Relaxed crystal structures

Co2Fe2O3N (Cmm2), relaxed in r2SCAN:
{"group": "Cmm2", "cell": {"a": 6.353, "b": 6.339, "c": 4.528}, "sites": [["Fe", "4d", 0.2431, 0, 0.241], ["Co", "4e", 0, 0.2423, 0.7733], ["N", "2a", 0, 0, 0.0145], ["O", "2b", 0, 0.5, 0.0131], ["O", "4c", 0.25, 0.25, 0.5073]]}

Fe2Co4Pt9Al (P4/mmm), relaxed in r2SCAN:
{"group": "P4/mmm", "cell": {"a": 3.903, "c": 14.638}, "sites": [["Al", "1a", 0, 0, 0], ["Pt", "1c", 0.5, 0.5, 0], ["Pt", "4i", 0, 0.5, 0.1336], ["Co", "2g", 0, 0, 0.2546], ["Co", "2h", 0.5, 0.5, 0.2526], ["Pt", "4i", 0, 0.5, 0.3783], ["Fe", "1b", 0, 0, 0.5], ["Fe", "1d", 0.5, 0.5, 0.5]]}

ScFe2Co4Pt9 (P4/mmm), relaxed in r2SCAN:
{"group": "P4/mmm", "cell": {"a": 3.873, "c": 15.097}, "sites": [["Sc", "1a", 0, 0, 0], ["Pt", "1c", 0.5, 0.5, 0], ["Pt", "4i", 0, 0.5, 0.1382], ["Co", "2g", 0, 0, 0.2566], ["Co", "2h", 0.5, 0.5, 0.256], ["Pt", "4i", 0, 0.5, 0.3769], ["Fe", "1b", 0, 0, 0.5], ["Fe", "1d", 0.5, 0.5, 0.5]]}

Fe2Co4IrPt8Al (P4/mmm), relaxed in r2SCAN:
{"group": "P4/mmm", "cell": {"a": 3.884, "c": 14.69}, "sites": [["Al", "1a", 0, 0, 0], ["Ir", "1c", 0.5, 0.5, 0], ["Pt", "4i", 0, 0.5, 0.1313], ["Co", "2g", 0, 0, 0.254], ["Co", "2h", 0.5, 0.5, 0.2524], ["Pt", "4i", 0, 0.5, 0.378], ["Fe", "1b", 0, 0, 0.5], ["Fe", "1d", 0.5, 0.5, 0.5]]}

CrFe2Co4Pt9 (P4/mmm), relaxed in r2SCAN:
{"group": "P4/mmm", "cell": {"a": 3.838, "c": 15.065}, "sites": [["Cr", "1a", 0, 0, 0], ["Pt", "1c", 0.5, 0.5, 0], ["Pt", "4i", 0, 0.5, 0.1344], ["Co", "2g", 0, 0, 0.2536], ["Co", "2h", 0.5, 0.5, 0.2533], ["Pt", "4i", 0, 0.5, 0.3754], ["Fe", "1b", 0, 0, 0.5], ["Fe", "1d", 0.5, 0.5, 0.5]]}

Fe2Co4PdPt8Al (P4/mmm), relaxed in r2SCAN:
{"group": "P4/mmm", "cell": {"a": 3.851, "c": 14.936}, "sites": [["Al", "1a", 0, 0, 0], ["Pd", "1c", 0.5, 0.5, 0], ["Pt", "4i", 0, 0.5, 0.1324], ["Co", "2g", 0, 0, 0.2519], ["Co", "2h", 0.5, 0.5, 0.2522], ["Pt", "4i", 0, 0.5, 0.3747], ["Fe", "1b", 0, 0, 0.5], ["Fe", "1d", 0.5, 0.5, 0.5]]}
